Relaxed point defects in Ag2ZnIn2S5 (Cm)

Each is one defect in a periodic cell, named by the atoms that it adds and removes. Nearby atoms may have rearranged, and its site needn't be the most stable one. Unless it was free, the lattice is the bulk crystal's, which may come from another functional.

Ag in place of one S atom (Ag11In10S24Zn5, charge -1), loosely relaxed in r2SCAN:
50
Lattice="1.6132 -7.9686 -5.6218 -10.4861 -1.9921 0.0204 3.2264 3.9843 -11.2435" pbc="T T T"
S -6.06 -3.96 -15.342
Zn 2.282 -1.997 -14.548
S -2.1 -4.198 -14.193
In -4.514 -3.983 -13.447
S 1.775 -4.003 -13.401
S 1.822 0.015 -13.368
In -0.444 0.075 -12.378
In -0.451 -4.023 -12.346
S -4.895 -5.977 -12.063
S -4.859 -1.986 -12.016
Ag 3.192 -4.127 -11.276
Ag 3.202 -0.037 -11.156
S -0.59 -1.965 -10.895
S -1.079 1.962 -10.865
S -0.705 -5.968 -10.836
Ag -2.955 -2.439 -10.546
Ag -3.182 -5.842 -10.206
S 2.497 2.084 -10.021
S -7.577 -4.076 -9.685
S -7.623 -7.99 -9.573
Ag -3.588 1.224 -9.241
Zn 0.489 1.951 -9.034
Zn 0.676 -5.956 -8.914
Zn 0.787 -1.924 -8.866
S -3.699 -7.852 -8.599
S -3.671 -3.888 -8.508
In -6.123 0.333 -8.402
Ag -4.037 -1.321 -8.249
In -6.042 -7.981 -7.706
In -6.136 -3.953 -7.721
S 0.212 -3.94 -7.731
S 0.418 0.039 -7.689
In -2.05 0.08 -7.039
In -2.113 -8.016 -6.715
In -2 -3.93 -6.629
S -6.238 -1.822 -6.525
S -6.402 -5.956 -6.294
Ag -8.738 -9.875 -5.723
Ag -8.87 -5.901 -5.57
Ag -8.623 -1.894 -5.568
S -2.371 -5.989 -5.239
S -2.298 -1.943 -5.206
Ag -4.779 -1.955 -4.434
Ag -4.782 -6.139 -4.35
S -9.195 -3.899 -4.032
Zn -0.891 -1.964 -3.327
S -5.298 -4.022 -2.982
In -7.66 -3.913 -2.133
S -1.47 0.015 -2.125
S -7.87 -1.993 -0.576

Ag in place of one S atom (Ag11In10S24Zn5, charge -3), loosely relaxed in r2SCAN:
50
Lattice="1.6132 -7.9686 -5.6218 -10.4861 -1.9921 0.0204 3.2264 3.9843 -11.2435" pbc="T T T"
S -6.031 -3.994 -15.367
Zn 2.262 -2.039 -14.641
S -2.147 -4.129 -14.151
S 1.773 -3.974 -13.374
In -4.537 -3.9 -13.435
S 1.857 -0.062 -13.408
In -0.429 0.617 -12.372
In -0.456 -3.872 -12.337
S -4.895 -5.913 -12.071
S -4.87 -1.936 -11.949
Ag 3.199 -3.905 -11.296
Ag 3.118 0.063 -11.196
S -0.57 -1.798 -10.967
S -0.68 -5.881 -10.879
Ag -2.903 -2.319 -10.494
Ag -3.139 -5.775 -10.253
S -1.5 1.724 -10.283
S 2.356 2.096 -9.927
S -7.554 -7.871 -9.698
S -7.613 -3.971 -9.647
Ag -3.638 1.195 -9.101
Zn 0.761 -5.905 -9.007
Zn 0.688 -1.895 -8.923
Zn 0.318 1.871 -8.911
S -3.698 -7.781 -8.723
S -3.672 -3.862 -8.5
In -6.17 0.364 -8.403
Ag -4.09 -1.338 -8.159
In -5.995 -7.95 -7.816
S 0.207 -3.943 -7.775
In -6.141 -3.936 -7.711
S 0.385 -0.048 -7.55
In -2.097 -0.002 -6.929
In -1.989 -4.091 -6.609
S -6.267 -1.812 -6.498
S -6.354 -5.965 -6.317
Ag -8.838 -5.977 -5.65
Ag -8.62 -1.959 -5.457
S -2.269 -6.245 -5.398
S -2.273 -2.119 -5.147
Ag -4.613 -6.176 -4.425
Ag -4.78 -2.007 -4.393
S -9.12 -4.008 -4.045
Zn -0.809 -2.037 -3.303
S -5.261 -4.111 -2.961
S -1.27 0.072 -2.295
In -7.592 -3.913 -2.14
In -3.586 -0.539 -1.339
S -7.905 -1.938 -0.686
Ag -10.404 -1.986 -0.128

Ag in place of one Zn atom (Ag11In10S25Zn4, charge -1), relaxed in r2SCAN:
50
Lattice="1.6132 -7.9686 -5.6218 -10.4861 -1.9921 0.0204 3.2264 3.9843 -11.2435" pbc="T T T"
S -6.049 -3.954 -15.325
Zn 2.293 -1.948 -14.537
S -2.094 -4.007 -14.212
In -4.472 -4.01 -13.46
S 1.782 0.038 -13.375
S 1.779 -3.836 -13.324
In -0.454 -3.936 -12.376
In -0.492 0.017 -12.39
S -4.818 -5.993 -12.022
S -4.799 -2.03 -12.004
Ag 3.23 -3.952 -11.27
Ag 3.23 -0.047 -11.271
S -0.791 2 -10.961
S -0.714 -5.973 -10.906
S -0.765 -1.963 -10.859
Ag -3.134 -5.906 -10.16
Ag -3.18 -1.97 -10.076
Ag -3.18 1.971 -10.117
S -7.443 0.014 -9.822
S -7.644 -7.953 -9.72
S -7.662 -3.996 -9.673
Zn 0.694 -5.996 -8.966
Zn 0.671 -2.033 -8.911
Ag 0.761 1.97 -8.865
S -3.709 -7.904 -8.65
S -3.717 -3.98 -8.576
S -3.658 0.009 -8.554
In -6.073 -7.966 -7.855
In -6.059 -0.009 -7.87
In -6.099 -3.974 -7.803
S 0.165 -4.037 -7.765
S 0.196 -0.161 -7.659
In -2.099 -7.994 -6.794
In -2.086 -4.002 -6.743
In -2.037 -0.047 -6.727
S -6.435 -5.989 -6.39
S -6.416 -1.977 -6.378
Ag 1.617 -7.897 -5.667
Ag 1.604 -3.969 -5.661
Ag -8.852 -1.996 -5.577
S -2.342 -5.999 -5.272
S -2.382 -2.033 -5.219
Ag -4.764 -6.024 -4.503
Ag -4.808 -1.996 -4.44
S -9.257 -4.004 -4.063
Zn -0.917 -1.987 -3.31
S -5.339 -4.033 -2.999
In -7.701 -4.014 -2.183
S -1.435 0.009 -2.161
S -8.033 -1.983 -0.799

Ag in place of one In atom (Ag11In9S25Zn5, charge -2), relaxed in r2SCAN:
50
Lattice="1.6132 -7.9686 -5.6218 -10.4861 -1.9921 0.0204 3.2264 3.9843 -11.2435" pbc="T T T"
S -6.034 -3.968 -15.323
Zn 2.296 -2.02 -14.561
S -2.069 -3.965 -14.201
In -4.448 -4.02 -13.452
S 1.784 -4.01 -13.419
S 1.808 -0.033 -13.353
In -0.466 -0.02 -12.366
In -0.456 -4.05 -12.319
S -4.821 -6.01 -12.036
S -4.814 -2.029 -12.011
Ag 3.219 -4.02 -11.312
Ag -7.256 -1.999 -11.197
S -0.734 -1.997 -10.884
S -0.736 1.999 -10.907
S -0.748 -5.948 -10.839
Ag -3.144 -5.958 -10.14
Ag -3.191 -1.989 -10.061
Ag -3.168 1.961 -10.072
S -7.662 -7.968 -9.691
S -7.595 -4.039 -9.712
S -7.646 0.041 -9.746
Zn 0.637 -5.917 -8.983
Zn 0.733 -1.91 -8.935
Zn 0.719 1.899 -8.927
S -3.716 -7.964 -8.605
S -3.693 -4.016 -8.554
S -3.707 -0.005 -8.633
In -6.001 -0.019 -7.916
In -6.089 -7.958 -7.833
In -6.066 -3.964 -7.802
S 0.199 -3.931 -7.751
S 0.199 -0.005 -7.806
In -2.062 -7.972 -6.784
In -2.055 -3.9 -6.706
Ag -2.083 -0.014 -6.725
S -6.428 -5.975 -6.367
S -6.462 -1.971 -6.398
Ag 1.607 -7.931 -5.677
Ag 1.528 0.025 -5.688
Ag 1.599 -3.942 -5.63
S -2.332 -5.989 -5.278
S -2.371 -2.029 -5.194
Ag -4.749 -5.963 -4.478
Ag -4.775 -1.999 -4.52
S -9.259 -3.957 -4.056
Zn -0.962 -2.031 -3.365
S -5.334 -3.977 -2.957
In -7.71 -3.999 -2.174
S -1.423 0.009 -2.173
S -8.036 -1.976 -0.765

Zn in place of one S atom (Ag10In10S24Zn6, charge +2), relaxed in r2SCAN:
50
Lattice="1.6132 -7.9686 -5.6218 -10.4861 -1.9921 0.0204 3.2264 3.9843 -11.2435" pbc="T T T"
S 4.363 -2.1 -15.311
Zn 2.206 -1.884 -14.586
S -2.175 -4 -14.262
In -4.522 -3.981 -13.436
S 1.741 0.048 -13.378
S 1.72 -3.814 -13.3
In -0.617 -4.071 -12.398
In -0.504 -0.003 -12.364
S -4.806 -1.982 -12.002
S -4.854 -5.944 -11.932
Ag 3.266 0.141 -11.416
Ag 3.21 -4.169 -11.293
S -0.752 -6.044 -10.906
S -0.821 -2.04 -10.88
S -0.755 2.033 -10.857
Ag -3.118 -5.943 -10.094
Ag -3.203 1.903 -10.05
Ag -3.261 -1.859 -10.023
S 2.759 -6.009 -9.706
S -7.73 -3.822 -9.562
S -7.608 -0.131 -9.467
Zn 0.786 2.701 -9.261
Zn 0.681 -2.649 -9.242
Zn 0.587 -6.071 -8.952
S -3.825 -7.942 -8.634
S -3.744 -3.964 -8.604
S -3.426 0.017 -8.371
Zn 2.073 0.015 -8.265
In -6.167 -8.049 -7.785
In -6.018 -4.136 -7.699
S 0.142 -4.139 -7.661
In -5.767 0.057 -7.612
In -2.194 -7.941 -6.821
In -2.162 -3.95 -6.714
In -1.385 -0.014 -6.748
S -6.631 -2.024 -6.408
S -6.53 -6.068 -6.315
Ag 1.225 0.027 -5.864
Ag 1.558 -7.926 -5.703
Ag 1.534 -4.02 -5.491
S -2.438 -5.976 -5.271
S -2.409 -1.941 -5.29
Ag -4.8 -1.96 -4.473
Ag -4.836 -5.932 -4.434
S 1.154 -1.931 -4.14
Zn -1.017 -1.997 -3.379
S -5.363 -3.941 -2.953
In -7.763 -3.981 -2.235
S -1.514 -0.055 -2.122
S -8.093 -2.058 -0.701

Zn in place of one S atom (Ag10In10S24Zn6, charge -2), relaxed in r2SCAN:
50
Lattice="1.6132 -7.9686 -5.6218 -10.4861 -1.9921 0.0204 3.2264 3.9843 -11.2435" pbc="T T T"
S -6.05 -4.005 -15.372
Zn 2.291 -2.006 -14.593
S -2.115 -4.162 -14.157
S 1.761 -4.007 -13.456
In -4.552 -4.108 -13.438
S 1.835 -0.047 -13.342
In -0.44 -0.027 -12.357
In -0.429 -4.077 -12.33
S -4.84 -2.087 -12.022
S -4.908 -5.98 -11.919
Ag 3.131 -3.916 -11.334
Ag 3.174 3.872 -11.235
Ag -7.263 -1.959 -11.134
S -0.662 2.028 -10.966
S -0.553 -2.038 -10.891
S -0.763 -5.963 -10.804
Ag -2.972 -2.175 -10.36
Ag -3.065 2.165 -10.359
Ag -3.192 -5.73 -10.092
S 2.798 -5.896 -9.748
S 2.745 1.988 -9.673
S -7.599 -4.009 -9.623
Zn -3.781 -0.018 -9.314
Zn 0.663 -5.917 -8.946
Zn 0.668 1.874 -8.892
Zn 0.766 -1.921 -8.805
S -3.679 -7.885 -8.652
S -3.691 -3.78 -8.507
In -6.072 -7.909 -7.909
In -5.888 -0.047 -7.835
S 0.191 -3.955 -7.698
In -6.084 -3.886 -7.707
S 0.189 -0.015 -7.664
In -2.418 -0.005 -7.029
In -2.026 -7.939 -6.829
In -2.055 -3.906 -6.656
S -6.355 -5.977 -6.369
S -6.54 -2.009 -6.228
Ag -8.794 -5.958 -5.614
Ag 1.504 -0.021 -5.518
S -2.383 -5.989 -5.275
S -2.322 -1.993 -5.155
Ag -4.751 -2.013 -4.469
Ag -4.799 -6.144 -4.369
S -9.217 -4.037 -3.99
Zn -0.9 -2.041 -3.299
S -5.302 -4.038 -2.944
S -1.376 0.023 -2.167
In -7.66 -4.01 -2.099
S -8.102 -1.912 -0.839

Zn in place of one S atom (Ag10In10S24Zn6, charge -4), loosely relaxed in r2SCAN:
50
Lattice="1.6132 -7.9686 -5.6218 -10.4861 -1.9921 0.0204 3.2264 3.9843 -11.2435" pbc="T T T"
S -5.989 -4.088 -15.303
Zn 2.278 -1.924 -14.614
S -2.137 -4.004 -14.165
S 2.354 0.134 -13.527
S 1.733 -3.906 -13.379
In -4.508 -3.99 -13.341
In -0.489 -3.969 -12.336
Zn 1 1.519 -12.291
S -4.827 -6.02 -12.047
S -4.78 -1.939 -11.934
In -1.155 0.294 -11.619
Ag 3.25 -3.883 -11.336
Ag -7.143 -1.959 -10.969
S -0.702 -6.003 -10.867
S -0.762 -2.198 -10.681
Ag -3.177 -5.989 -10.178
S 1.889 2.004 -10.19
Ag -2.673 2.097 -10.11
Ag -3.177 -1.888 -9.933
S -7.606 -7.866 -9.722
S -7.609 -4.011 -9.576
Zn -0.214 2.021 -9.221
Zn 0.737 -6.021 -8.947
Zn 0.696 -2.017 -8.844
S -3.712 -7.882 -8.577
S -3.68 -4.012 -8.56
S -3.582 0.134 -8.528
In -6.253 0.016 -8.382
In -6.035 -7.99 -7.851
In -6.036 -3.972 -7.678
S 0.246 -4.034 -7.661
S 0.246 0.008 -7.709
In -2.049 -4.011 -6.71
In -2.012 -0.06 -6.724
S -6.196 -1.903 -6.419
In -2.46 -8.492 -6.322
S -6.4 -6.034 -6.341
Ag -8.614 -1.728 -5.762
Ag -8.838 -6.037 -5.48
S -2.341 -5.946 -5.242
S -2.357 -2.011 -5.215
Ag -4.727 -5.987 -4.417
S -9.015 -3.823 -4.265
Ag -4.908 -2.051 -4.254
Zn -0.677 -1.846 -3.512
S -5.319 -4.091 -2.833
In -7.677 -3.965 -2.227
S -1.34 -0.007 -2.25
S -7.951 -1.992 -0.685
Ag -10.445 -2.066 -0.045

Zn in place of one S atom (Ag10In10S24Zn6, charge -1, atomic moments summing to 0.6 μB), relaxed in r2SCAN:
50
Lattice="1.6132 -7.9686 -5.6218 -10.4861 -1.9921 0.0204 3.2264 3.9843 -11.2435" pbc="T T T"
S -6.035 -3.978 -15.33
Zn 2.303 -2.013 -14.574
S -2.108 -4.087 -14.12
In -4.537 -4.075 -13.403
S 1.77 -3.997 -13.405
S 1.82 -0.034 -13.362
In -0.448 -0.008 -12.388
In -0.426 -4.048 -12.292
S -4.839 -6.048 -11.994
S -4.842 -2.042 -11.994
Ag 3.222 -3.993 -11.313
Ag 3.205 0.001 -11.182
S -0.639 -1.991 -10.871
S -0.765 2.002 -10.933
S -0.738 -5.988 -10.822
Ag -3.047 -2.239 -10.279
Ag -3.149 2.22 -10.264
Ag -3.176 -5.815 -10.095
S 2.637 2.012 -9.797
S -7.664 -7.924 -9.684
S -7.588 -4.032 -9.668
Zn -3.76 -0.024 -9.085
Zn 0.671 -5.934 -8.938
Zn 0.771 -1.924 -8.864
Zn 0.594 1.916 -8.896
S -3.694 -7.915 -8.621
S -3.688 -3.875 -8.507
In -6.067 -0.035 -8.033
In -6.07 -7.932 -7.848
In -6.094 -3.929 -7.734
S 0.198 -3.945 -7.731
S 0.288 -0.01 -7.664
In -2.207 -0.007 -6.982
In -2.048 -7.956 -6.796
In -2.033 -3.924 -6.663
S -6.379 -5.978 -6.345
S -6.459 -1.95 -6.348
Ag -8.835 -5.962 -5.618
Ag -8.868 -1.986 -5.504
S -2.358 -5.993 -5.261
S -2.321 -1.98 -5.187
Ag -4.761 -1.991 -4.483
Ag -4.769 -6.108 -4.393
S -9.23 -4.016 -4.026
Zn -0.909 -2.019 -3.31
S -5.308 -4.015 -2.977
In -7.669 -4.012 -2.153
S -1.408 0.015 -2.163
S -8.095 -1.965 -0.801
Ag -0.043 -0.012 -0.012

Zn in place of one S atom (Ag10In10S24Zn6, charge -3, atomic moments summing to 0.7 μB), loosely relaxed in r2SCAN:
50
Lattice="1.6132 -7.9686 -5.6218 -10.4861 -1.9921 0.0204 3.2264 3.9843 -11.2435" pbc="T T T"
S -5.984 -4.103 -15.346
Zn 2.304 -1.929 -14.613
S -2.104 -4.04 -14.207
S 2.392 0.135 -13.559
In -4.483 -3.997 -13.416
S 1.762 -3.875 -13.336
In -0.497 -3.949 -12.347
Zn 1.165 1.339 -12.091
S -4.819 -6.005 -12.038
S -4.747 -1.962 -11.997
In -1.173 0.318 -11.725
Ag -7.224 -5.909 -11.247
Ag -7.08 -1.983 -11.005
S -0.738 -5.991 -10.897
S -0.8 -2.152 -10.738
Ag -3.198 -6.111 -10.102
Ag -2.574 2.082 -10.129
S 2.181 2.029 -9.986
Ag -3.211 -1.947 -9.943
S -7.584 -7.904 -9.686
S -7.64 -3.987 -9.59
Zn -0.082 2.134 -9.167
Zn 0.735 -6.008 -8.96
Zn 0.651 -2.003 -8.896
S -3.711 -4.044 -8.579
S -3.724 0.143 -8.637
S -3.626 -7.944 -8.397
In -6.281 -0.002 -8.137
In -6.006 -8.004 -7.807
S 0.147 0.051 -7.787
In -6.061 -4.001 -7.7
S 0.23 -4.01 -7.697
In -2.126 -0.016 -6.799
In -2.061 -4.017 -6.738
S -6.28 -1.93 -6.397
S -6.427 -6.028 -6.329
In -2.215 -8.461 -6.204
Ag -8.736 -1.757 -5.804
Ag -8.869 -6.007 -5.492
S -2.397 -1.983 -5.281
S -2.345 -5.918 -5.223
Ag -4.738 -6.001 -4.422
S -9.105 -3.806 -4.265
Ag -4.858 -1.99 -4.268
Zn -0.774 -1.826 -3.502
S -5.34 -4.06 -2.89
In -7.707 -3.948 -2.265
S -1.448 0.029 -2.262
S -7.957 -2.011 -0.674
Ag 0.022 -0.03 -0.199

Zn in place of one Ag atom (Ag9In10S25Zn6, charge +1), relaxed in r2SCAN:
50
Lattice="1.6132 -7.9686 -5.6218 -10.4861 -1.9921 0.0204 3.2264 3.9843 -11.2435" pbc="T T T"
Zn -5.605 -5.975 -16.755
S -5.999 -4.078 -15.415
Zn 2.306 -2.032 -14.596
S -2.051 -3.987 -14.214
In -4.424 -4.026 -13.464
S 1.827 -3.999 -13.391
S 1.814 -0.021 -13.418
In -0.434 -4.008 -12.355
In -0.453 -0.032 -12.401
S -4.821 -5.99 -12.016
S -4.837 -2.041 -12.036
Ag 3.204 0.006 -11.274
Ag 3.216 -3.985 -11.239
S -0.733 -2.004 -10.885
S -0.763 1.969 -10.9
S -0.729 -6.001 -10.846
Ag -3.176 -5.99 -10.091
Ag -3.171 -2.022 -10.134
Ag -3.198 1.991 -10.126
S -7.615 0.099 -9.804
S -7.636 -7.981 -9.682
S -7.636 -3.965 -9.715
Zn 0.683 2.006 -8.991
Zn 0.718 -5.974 -8.902
Zn 0.707 -1.988 -8.949
S -3.713 -7.998 -8.561
S -3.694 -3.989 -8.585
S -3.67 -0.017 -8.613
In -6.098 -7.941 -7.787
In -6.074 -3.982 -7.831
S 0.183 -3.973 -7.76
In -6.038 0.016 -7.849
S 0.221 0.024 -7.79
In -2.039 0.011 -6.767
In -2.089 -7.967 -6.73
In -2.075 -3.962 -6.743
S -6.428 -5.955 -6.356
S -6.453 -1.965 -6.431
Ag 1.605 -3.971 -5.648
Ag 1.603 0.009 -5.641
S -2.366 -5.967 -5.252
S -2.338 -1.96 -5.236
Ag -4.789 -1.977 -4.541
Ag -4.793 -5.928 -4.438
S -9.257 -3.988 -4.085
Zn -0.9 -1.99 -3.297
S -5.352 -3.922 -2.954
In -7.722 -4.014 -2.189
S -1.322 0 -1.948
S -8.205 -2.002 -0.708

Zn in place of one In atom (Ag10In9S25Zn6, charge -1), relaxed in r2SCAN:
50
Lattice="1.6132 -7.9686 -5.6218 -10.4861 -1.9921 0.0204 3.2264 3.9843 -11.2435" pbc="T T T"
S -6.023 -3.975 -15.325
Zn 2.31 -1.997 -14.568
S -2.084 -3.979 -14.22
In -4.458 -3.996 -13.436
S 1.793 -3.987 -13.4
S 1.793 0.009 -13.402
In -0.464 -4.062 -12.358
In -0.467 -0.018 -12.379
S -4.823 -5.984 -12.001
S -4.804 -1.997 -11.996
Ag 3.209 -3.977 -11.267
Ag 3.219 0.016 -11.264
S -0.702 -6.084 -10.947
S -0.752 -2.018 -10.901
S -0.719 1.987 -10.885
Ag -3.098 -5.992 -10.143
Ag -3.152 1.919 -10.052
Ag -3.194 -1.939 -10.032
S -7.639 -7.978 -9.702
S -7.67 -3.979 -9.7
S -7.628 -0.002 -9.668
Zn 0.664 -5.981 -9.006
Zn 0.66 -1.936 -8.919
Zn 0.705 1.928 -8.894
S -3.706 -7.971 -8.593
S -3.708 -4.018 -8.601
S -3.62 -0.001 -8.463
In -6.086 -7.98 -7.817
In -6.088 -3.983 -7.828
S 0.17 -3.983 -7.795
In -5.998 -0.013 -7.822
S 0.068 -0.001 -7.749
In -2.071 -7.967 -6.76
In -2.08 -3.906 -6.751
Zn -2.055 -0.005 -6.757
S -6.438 -5.98 -6.383
S -6.449 -2.002 -6.379
Ag 1.585 -3.965 -5.665
Ag 1.555 0.012 -5.7
S -2.341 -5.953 -5.277
S -2.319 -1.893 -5.324
Ag -4.772 -5.957 -4.481
Ag -4.721 -1.975 -4.53
S -9.26 -3.974 -4.083
Zn -0.957 -1.976 -3.383
S -5.322 -3.954 -2.978
In -7.704 -3.99 -2.2
S -1.422 0.008 -2.145
S -8.029 -2.002 -0.741
Ag -0.004 -0.01 -0.009

In in place of one S atom (Ag10In11S24Zn5, charge +1), loosely relaxed in r2SCAN:
50
Lattice="1.6132 -7.9686 -5.6218 -10.4861 -1.9921 0.0204 3.2264 3.9843 -11.2435" pbc="T T T"
S -6.053 -3.951 -15.307
Zn 2.276 -2 -14.571
S -2.128 -4.069 -14.067
In -4.569 -4.039 -13.392
S 1.771 -3.991 -13.391
S 1.819 -0.01 -13.379
In -0.445 0.004 -12.431
In -0.411 -4.021 -12.267
S -4.787 -6.071 -12.009
S -4.845 -1.994 -11.971
Ag -7.231 -6.011 -11.302
Ag 3.191 -0.02 -11.212
S -0.678 -1.946 -10.85
S -0.842 1.98 -10.924
S -0.723 -6.01 -10.832
Ag -3.049 -2.385 -10.335
Ag -3.195 2.399 -10.294
Ag -3.163 -5.853 -10.049
S 2.55 2.039 -9.917
S -7.645 -7.937 -9.688
S -7.58 -4.039 -9.714
Zn 0.696 -5.961 -8.92
Zn 0.784 -1.953 -8.895
In -3.818 -0.023 -8.877
Zn 0.523 1.952 -8.933
S -3.701 -7.934 -8.614
S -3.686 -3.892 -8.504
In -6.464 -0.034 -8.001
In -6.072 -7.941 -7.836
In -6.107 -3.99 -7.773
S 0.203 -3.955 -7.766
S 0.442 0.004 -7.667
In -2.062 -7.947 -6.786
In -1.892 -0.01 -6.826
In -2.007 -3.948 -6.67
S -6.357 -1.947 -6.401
S -6.398 -5.99 -6.339
Ag 1.626 -3.984 -5.669
Ag 1.581 -7.883 -5.645
Ag -8.728 -1.992 -5.448
S -2.372 -5.987 -5.256
S -2.309 -1.966 -5.215
Ag -4.78 -6.143 -4.406
Ag -4.738 -1.997 -4.447
S -9.237 -4.025 -4.066
Zn -0.901 -1.993 -3.303
S -5.302 -4.036 -3.016
In -7.662 -4.012 -2.218
S -1.42 0.009 -2.147
S -8.092 -2.008 -0.794

In in place of one S atom (Ag10In11S24Zn5, charge +3), relaxed in r2SCAN:
50
Lattice="1.6132 -7.9686 -5.6218 -10.4861 -1.9921 0.0204 3.2264 3.9843 -11.2435" pbc="T T T"
S 4.362 -2.134 -15.326
Zn 2.214 -1.862 -14.599
S -2.206 -3.97 -14.296
In -4.544 -3.97 -13.438
S 1.758 0.058 -13.389
S 1.727 -3.784 -13.294
In -0.625 -4.046 -12.472
In -0.478 0.003 -12.375
S -4.822 -2 -11.969
S -4.875 -5.931 -11.929
Ag 3.247 0.082 -11.386
Ag 3.17 -3.854 -11.202
Ag 3.102 3.845 -11.199
S -0.672 -6.043 -10.947
S -0.824 -2.054 -10.912
S -0.768 2.054 -10.888
Ag -3.063 -5.975 -10.175
Ag -3.224 2.034 -10.17
Ag -3.243 -1.904 -10.015
S -7.687 -7.822 -9.668
S 2.704 -1.766 -9.549
Zn 0.702 -2.808 -9.38
S -7.72 -0.202 -9.438
Zn 0.764 2.85 -9.358
Zn 0.647 -6.131 -8.936
S -3.801 -7.951 -8.68
S -3.712 -4.007 -8.661
S -3.525 0.083 -8.518
In 1.429 0.012 -7.935
In -6.12 -8.01 -7.755
In -5.998 -4.122 -7.763
S 0.157 -4.178 -7.701
In -5.865 0.093 -7.67
In -2.178 -7.94 -6.87
In -2.147 -4.009 -6.768
In -1.678 -0.021 -6.818
S -6.521 -2.02 -6.443
S -6.468 -6.022 -6.319
Ag 1.599 -4.154 -5.594
S -2.418 -5.994 -5.289
S -2.347 -1.965 -5.341
Ag -8.691 -1.974 -5.117
Ag -4.751 -1.98 -4.508
Ag -4.801 -5.886 -4.424
S -9.289 -4.117 -4.095
Zn -0.975 -1.997 -3.379
S -5.347 -3.915 -2.946
In -7.726 -4.015 -2.187
S -1.467 -0.083 -2.117
S -8.168 -2.047 -0.745

In in place of one S atom (Ag10In11S24Zn5, charge -1), loosely relaxed in r2SCAN:
50
Lattice="1.6132 -7.9686 -5.6218 -10.4861 -1.9921 0.0204 3.2264 3.9843 -11.2435" pbc="T T T"
S -6.055 -4.013 -15.38
Zn 2.291 -2.005 -14.589
S -2.126 -4.168 -14.104
In -4.582 -4.126 -13.445
S 1.78 -4.009 -13.442
S 1.832 -0.048 -13.341
In -0.447 -0.03 -12.376
In -0.393 -4.082 -12.314
S -4.865 -2.084 -12.046
S -4.891 -6.008 -11.925
Ag 3.151 -3.905 -11.312
Ag 3.207 3.859 -11.228
Ag -7.282 -1.959 -11.141
S -0.652 2.034 -10.981
S -0.58 -2.036 -10.886
S -0.763 -5.962 -10.776
Ag -2.982 -2.525 -10.462
Ag -3.037 2.483 -10.461
Ag -3.205 -5.663 -10.077
S -7.683 -7.884 -9.724
S 2.735 1.982 -9.672
S -7.619 -3.999 -9.623
In -3.635 -0.02 -9.427
Zn 0.684 -5.929 -8.919
Zn 0.658 1.884 -8.885
Zn 0.746 -1.927 -8.802
S -3.673 -7.857 -8.663
S -3.728 -3.773 -8.441
In -6.064 -7.889 -7.918
In -5.947 -0.056 -7.846
S 0.18 -3.956 -7.701
In -6.14 -3.898 -7.685
S 0.191 -0.011 -7.658
In -2.333 -0.009 -6.881
In -2.021 -7.916 -6.839
In -2.044 -3.904 -6.629
S -6.38 -5.985 -6.35
S -6.535 -1.98 -6.237
Ag -8.824 -5.961 -5.606
Ag 1.504 0.004 -5.529
S -2.383 -5.985 -5.266
S -2.34 -1.989 -5.12
Ag -4.797 -6.209 -4.387
Ag -4.786 -2.008 -4.438
S -9.234 -4.023 -4.015
Zn -0.897 -2.031 -3.27
S -5.297 -4.069 -2.972
In -7.655 -4.017 -2.157
S -1.364 0.024 -2.143
S -8.088 -1.921 -0.869

In in place of one S atom (Ag10In11S24Zn5, charge -3), relaxed in r2SCAN:
50
Lattice="1.6132 -7.9686 -5.6218 -10.4861 -1.9921 0.0204 3.2264 3.9843 -11.2435" pbc="T T T"
S 4.409 -2.063 -15.381
Zn 2.228 -2.052 -14.631
S -2.066 -4.077 -14.174
In -4.491 -4.249 -13.532
S 1.848 0.001 -13.385
S 1.829 -3.992 -13.337
In -0.39 0.075 -12.356
In -0.419 -3.918 -12.327
S -4.808 -6.203 -12.083
S -4.879 -2.231 -12.107
Ag 3.225 3.877 -11.282
Ag -7.189 -5.949 -11.212
Ag 3.184 0.08 -11.21
S -0.604 -1.915 -10.909
S -0.564 2.103 -10.93
S -0.747 -5.757 -10.703
Ag -3.227 -6.059 -10.165
Ag -3.971 -3.2 -10.057
Ag -2.961 2.003 -10.101
S -7.665 -7.894 -9.596
S -7.541 -3.984 -9.63
S -7.609 0.005 -9.628
In -3.287 -0.554 -9.371
Zn 0.789 -1.877 -8.901
Zn 0.763 1.952 -8.881
Zn 0.672 -5.782 -8.806
S -3.849 -4.677 -8.056
In -5.725 -0.358 -7.907
In -6.038 -7.985 -7.77
S 0.096 -3.789 -7.706
S 0.267 0.058 -7.667
In -6.216 -4.124 -7.563
In -2.258 -2.729 -7.624
In -2.321 0.318 -6.85
In -2.053 -7.747 -6.703
S -6.632 -6.161 -6.184
S -6.547 -2.135 -6.191
Ag 1.352 -3.915 -5.531
Ag 1.487 0.03 -5.481
S -2.338 -5.841 -5.24
S -2.296 -1.798 -5.186
Ag -4.698 -6.11 -4.527
Ag -4.656 -2.156 -4.534
S -9.212 -3.973 -3.891
Zn -0.948 -1.951 -3.311
S -5.284 -4.098 -2.911
S -5.288 -0.168 -2.935
S -1.414 0.107 -2.134
In -7.605 -4.043 -2.044
S -8.007 -2.003 -0.691
